Relaxed crystal structures

Zr3Te4I4 (P3m1), relaxed in r2SCAN+D4:
{"group": "P3m1", "cell": {"a": 8.178, "c": 6.795}, "sites": [["Zr", "3d", 0.4979, 0.5021, 0], ["Te", "3d", 0.1655, 0.8345, 0.2148], ["Te", "1c", "2/3", "1/3", 0.2361], ["I", "3d", 0.8295, 0.1705, 0.7261], ["I", "1b", "1/3", "2/3", 0.7117]]}

ZrTe4Cl4 (Cm), relaxed in r2SCAN+D4:
{"group": "Cm", "cell": {"a": 6.655, "b": 10.389, "c": 8.253, "beta": 101.83}, "sites": [["Zr", "2a", 0, 0, 0], ["Te", "2a", 0.1654, 0, 0.6466], ["Te", "2a", 0.6585, 0, 0.6466], ["Te", "4b", 0.1231, 0.2498, 0.4935], ["Cl", "2a", 0.3099, 0, 0.1926], ["Cl", "2a", 0.7816, 0, 0.1873], ["Cl", "4b", 0.9846, 0.223, 0.9314]]}

Al2ZrTe6 (Pm), relaxed in r2SCAN+D4:
{"group": "Pm", "cell": {"a": 7.122, "b": 4.024, "c": 10.773, "beta": 89.49}, "sites": [["Zr", "1b", 0.5, 0.5, 0.525], ["Al", "1a", 0.361, 0, 0.1258], ["Al", "1b", 0.848, 0.5, 0.1501], ["Te", "1a", 0.0193, 0, 0.03], ["Te", "1b", 0.5333, 0.5, 0.0154], ["Te", "1a", 0.3349, 0, 0.3629], ["Te", "1b", 0.8557, 0.5, 0.3842], ["Te", "1a", 0.7204, 0, 0.662], ["Te", "1a", 0.3292, 0, 0.6995]]}

Zr3Te4F4 (P3m1), relaxed in r2SCAN+D4:
{"group": "P3m1", "cell": {"a": 7.632, "c": 5.296}, "sites": [["Zr", "3d", 0.4987, 0.5013, 0], ["Te", "3d", 0.1592, 0.8408, 0.3193], ["Te", "1c", "2/3", "1/3", 0.3532], ["F", "3d", 0.792, 0.208, 0.8481], ["F", "1b", "1/3", "2/3", 0.8649]]}

Zr3Te4Cl4 (P3m1), relaxed in r2SCAN+D4:
{"group": "P3m1", "cell": {"a": 7.853, "c": 6.42}, "sites": [["Zr", "3d", 0.4997, 0.5003, 0], ["Te", "3d", 0.1615, 0.8385, 0.2395], ["Te", "1c", "2/3", "1/3", 0.2735], ["Cl", "3d", 0.8142, 0.1858, 0.7659], ["Cl", "1b", "1/3", "2/3", 0.7621]]}

Zr2Te3I4 (Cm), relaxed in r2SCAN+D4:
{"group": "Cm", "cell": {"a": 7.245, "b": 13.373, "c": 7.426, "beta": 108.35}, "sites": [["Zr", "4b", 0, 0.1393, 0], ["Te", "2a", 0.7589, 0, 0.7554], ["Te", "2a", 0.1052, 0, 0.3263], ["Te", "2a", 0.329, 0, 0.0979], ["I", "4b", 0.2484, 0.301, 0.2316], ["I", "4b", 0.2358, 0.2032, 0.7503]]}

ZrTe2I2 (Cm), relaxed in r2SCAN+D4:
{"group": "Cm", "cell": {"a": 7.657, "b": 13.91, "c": 7.814, "beta": 106.32}, "sites": [["Zr", "4b", 0, 0.1808, 0], ["Te", "4b", 0.1602, 0.3777, 0.0764], ["Te", "4b", 0.3468, 0.2372, 0.2805], ["I", "2a", 0.1543, 0, 0.1977], ["I", "2a", 0.8498, 0, 0.733], ["I", "4b", 0.2249, 0.1927, 0.7451]]}

Zr2Te3Cl4 (Cm), relaxed in r2SCAN+D4:
{"group": "Cm", "cell": {"a": 6.338, "b": 12.921, "c": 6.566, "beta": 105.17}, "sites": [["Zr", "4b", 0, 0.1481, 0], ["Te", "2a", 0.7352, 0, 0.7343], ["Te", "2a", 0.0922, 0, 0.3559], ["Te", "2a", 0.3636, 0, 0.0968], ["Cl", "4b", 0.2516, 0.2878, 0.2293], ["Cl", "4b", 0.2398, 0.214, 0.7609]]}

Zr2Te3Cl4 (Cm), relaxed in r2SCAN+rVV10:
{"group": "Cm", "cell": {"a": 6.306, "b": 12.905, "c": 6.477, "beta": 105.3}, "sites": [["Zr", "4b", 0, 0.148, 0], ["Te", "2a", 0.7309, 0, 0.7303], ["Te", "2a", 0.093, 0, 0.3605], ["Te", "2a", 0.3655, 0, 0.0966], ["Cl", "4b", 0.2508, 0.2882, 0.2323], ["Cl", "4b", 0.2398, 0.2137, 0.7575]]}

Zr2Te3Cl4 (Cm), relaxed in r2SCAN+rVV10:
{"group": "Cm", "cell": {"a": 7.617, "b": 10.225, "c": 7.402, "beta": 107.82}, "sites": [["Zr", "2a", 0.2365, 0, 0], ["Zr", "2a", 0.7743, 0, 0.0018], ["Te", "4b", 0.0883, 0.1317, 0.2794], ["Te", "2a", 0.9152, 0, 0.7002], ["Cl", "2a", 0.5738, 0, 0.2362], ["Cl", "2a", 0.4369, 0, 0.7696], ["Cl", "4b", 0.2298, 0.25, 0.9149]]}

Zr2Te3Cl4 (P1), relaxed in r2SCAN+rVV10:
{"group": "P1", "cell": {"a": 6.585, "b": 7.047, "c": 6.769, "alpha": 89.25, "beta": 92.99, "gamma": 61.85}, "sites": [["Zr", "1a", 0.845, 0.323, 0], ["Zr", "1a", 0.1515, 0.7046, -0.015], ["Te", "1a", 0.0307, -0.0077, 0.3375], ["Te", "1a", 0.3173, 0.0227, 0.0825], ["Te", "1a", 0.0991, 0.4259, 0.7165], ["Cl", "1a", 0.7888, 0.0336, 0.8168], ["Cl", "1a", 0.893, 0.5989, 0.1969], ["Cl", "1a", 0.4808, 0.434, 0.2117], ["Cl", "1a", 0.505, 0.6047, 0.765]]}
